Relaxed surfaces of CdIn4P4Se (I-4)

Miller indices refer to the conventional cell with roughly a = 9.4 Å, c = 5.9 Å. A slab's termination, or an adsorbate's site, needn't be the most stable one. Unless it was free, the lattice is the bulk crystal's, which may come from another functional.

A (312) slab (5 Cd, 20 In, 20 P and 5 Se atoms), relaxed in r2SCAN+rVV10 with the first 10 atoms held:
50
Lattice="7.2704 0 0 2.434 17.1329 0 0 0 23.0591" pbc="T T F"
In 2.519 6.88 11.386
Cd 0 0 11.525
P 7.248 2.561 11.517
P 4.876 6.004 11.532
P 2.431 9.403 11.543
In 7.283 10.114 11.494
Se 7.278 12.85 11.525
In 4.707 13.784 11.546
P 4.855 16.297 11.507
In 4.899 3.488 11.673
P 4.966 6.112 6.962
P 7.461 12.956 7.029
P 4.95 16.432 7.08
P 7.428 2.634 7.172
Se 2.479 9.44 7.301
In 5.259 3.757 7.666
Cd 5.224 13.977 7.688
In 0.31 0.184 7.819
In 2.785 6.851 7.807
In 7.431 10.656 7.849
In 8.581 13.747 9.153
Cd 5.971 6.794 9.301
In 6.009 16.912 9.295
Se 3.647 2.558 9.448
In 1.081 3.445 9.407
P 1.146 5.98 9.448
P 6.009 9.366 9.416
P 3.675 12.876 9.408
P 8.451 16.254 9.46
In 3.676 10.361 9.55
In 3.684 0.061 13.507
Se 1.241 6.012 13.628
P 6.009 9.424 13.568
P 3.58 12.75 13.583
P 8.45 16.228 13.597
P 3.641 2.577 13.664
In 1.194 3.278 13.655
In 5.923 6.885 13.713
Cd 3.547 10.171 13.77
In 8.531 13.722 13.849
In 0.136 0.355 15.206
In 7.589 10.396 15.242
In 5.197 13.742 15.169
Cd 5.222 3.673 15.339
In 2.899 7.218 15.45
Se 4.898 16.288 15.76
P 7.496 2.693 15.934
P 7.377 12.849 15.937
P 5.056 6.12 15.954
P 2.494 9.567 16.075

A (120) slab (5 Cd, 20 In, 20 P and 5 Se atoms), relaxed in r2SCAN+rVV10:
50
Lattice="5.9298 0 0 0 20.9925 0 0 0 23.0126" pbc="T T F"
P 4.321 6.333 7.032
P 4.354 10.537 7.029
P 4.381 14.679 6.971
P 4.362 2.037 7.101
Se 4.498 18.858 7.297
In 5.446 4.251 7.624
Cd 5.624 8.461 7.668
In 5.576 12.585 7.729
In 5.734 16.502 7.83
In 5.739 0.109 7.859
In 2.99 10.505 9.137
In 3.248 6.495 9.311
Cd 3.157 14.613 9.275
In 3.158 2.044 9.371
Se 1.58 4.222 9.362
P 1.592 8.4 9.354
P 1.574 12.606 9.371
P 1.66 0.002 9.476
P 1.637 16.715 9.492
In 2.977 18.838 9.523
In -0.001 16.719 11.446
Cd 0.067 0 11.506
P 4.551 2.128 11.488
P 4.527 6.363 11.515
In 0.251 8.326 11.493
Se 4.519 10.496 11.506
In 0.251 12.666 11.52
P 4.527 14.629 11.498
P 4.551 18.865 11.525
In -0.001 4.274 11.567
In 2.977 2.155 13.49
P 1.637 4.278 13.52
P 1.66 20.99 13.537
P 1.574 8.386 13.641
In 3.158 18.948 13.641
Cd 3.157 6.379 13.738
P 1.592 12.592 13.659
In 3.248 14.498 13.701
Se 1.58 16.771 13.651
In 2.99 10.488 13.876
In 5.734 4.49 15.183
In 5.739 20.884 15.154
In 5.576 8.408 15.284
Cd 5.624 12.531 15.344
In 5.446 16.742 15.388
Se 4.498 2.134 15.715
P 4.362 18.956 15.912
P 4.381 6.313 16.042
P 4.354 10.455 15.984
P 4.321 14.659 15.98

A (101) slab (3 Cd, 12 In, 12 P and 3 Se atoms), relaxed in r2SCAN+rVV10 with the first 10 atoms held:
30
Lattice="7.2704 0 0 1.2091 7.1692 0 0 0 28.5903" pbc="T T F"
Se 2.426 2.051 12.203
In 2.333 6.833 12.497
P 6.038 0.211 13.196
Cd 6.061 5.125 13.457
P 3.64 5.51 14.199
In 2.421 3.334 14.62
P 7.274 3.718 15.221
In 6.014 1.541 15.337
P 3.666 1.847 16.226
In 3.788 6.747 16.387
Se 4.963 4.153 7.209
P 1.101 2.492 7.899
In 3.555 2.219 8.033
Cd 0.158 0.406 8.851
P 4.878 0.381 9.179
In 4.844 5.339 9.474
In 1.053 3.617 10.139
P 2.439 5.743 10.236
P 6.06 3.92 11.241
In 4.991 1.642 11.365
Se 0.009 0.055 17.343
In 7.168 4.856 17.435
P 4.829 5.368 18.295
Cd 3.861 2.952 18.5
P 1.259 3.333 19.032
In 7.106 1.32 19.803
In 4.739 7.115 20.099
In 1.838 5.097 20.528
P 4.848 1.929 20.663
P 2.562 7.167 21.473

A (301) slab (4 Cd, 16 In, 16 P and 4 Se atoms), relaxed in r2SCAN+rVV10 with the first 16 atoms held:
40
Lattice="9.3881 0 0 4.6941 10.0574 0 0 0 24.9582" pbc="T T F"
P 2.837 0.433 10.544
In 5.677 8.805 10.82
Se 9.388 3.502 11.082
In 7.401 1.626 11.203
P 6.551 6.57 11.62
Cd 4.694 4.813 11.774
In 11.376 7.788 12.233
P 13.126 9.614 12.207
P 5.651 2.636 12.725
In 3.711 1.034 12.84
P 2.837 5.677 13.312
In 10.371 3.992 13.588
Se 9.388 8.746 13.85
In 7.401 6.87 13.971
P 1.857 1.757 14.387
Cd 0 0 14.542
P 9.78 3.011 7.324
P 8.232 4.6 7.614
In 8.746 0.817 7.966
Se 4.976 8.457 8.175
In 6.068 3.579 8.384
In 12.372 6.599 8.378
P 6.453 1.159 8.823
P 3.888 4.38 9.299
In 1.97 2.641 9.419
Cd 9.502 9.455 9.498
P 10.422 7.222 9.903
In 8.369 5.717 10
P 8.39 4.752 14.918
In 6.687 2.828 15.101
P 5.644 7.866 15.457
In 3.678 6.229 15.698
P 7.851 1.012 16.312
In 3.317 1.829 16.411
Se 4.786 3.953 16.65
In 10.823 9.342 16.712
Cd 9.486 5.986 16.796
In 7.462 8.043 17.247
P 11.556 7.053 17.54
P 3.994 0.063 17.976

A (301) slab (4 Cd, 16 In, 16 P and 4 Se atoms), relaxed in r2SCAN+rVV10 with the first 16 atoms held:
40
Lattice="9.3881 0 0 4.6941 10.0574 0 0 0 24.9582" pbc="T T F"
P 2.837 0.433 10.544
In 5.677 8.805 10.82
Se 9.388 3.502 11.082
In 7.401 1.626 11.203
P 6.551 6.57 11.62
Cd 4.694 4.813 11.774
In 11.376 7.788 12.233
P 13.126 9.614 12.207
P 5.651 2.636 12.725
In 3.711 1.034 12.84
P 2.837 5.677 13.312
In 10.371 3.992 13.588
Se 9.388 8.746 13.85
In 7.401 6.87 13.971
P 1.857 1.757 14.387
Cd 0 0 14.542
P 9.763 3.051 7.401
P 8.186 4.613 7.708
In 12.129 6.564 7.66
In 8.797 0.828 8.036
Se 5.011 8.508 8.259
In 6.014 3.603 8.524
P 6.459 1.159 8.867
P 3.857 4.55 9.327
In 2.076 2.722 9.416
Cd 9.548 9.395 9.581
P 10.555 7.183 9.92
In 8.457 5.805 10.019
P 8.346 4.72 14.942
In 6.694 2.732 15.045
P 5.538 7.764 15.424
In 3.552 6.103 15.722
P 7.788 0.931 16.359
In 3.34 1.974 16.366
In 10.732 9.227 16.388
Cd 9.705 5.757 16.647
Se 4.862 3.982 16.738
In 7.001 8.816 16.986
P 11.479 7.072 17.57
P 4.021 0.126 17.93
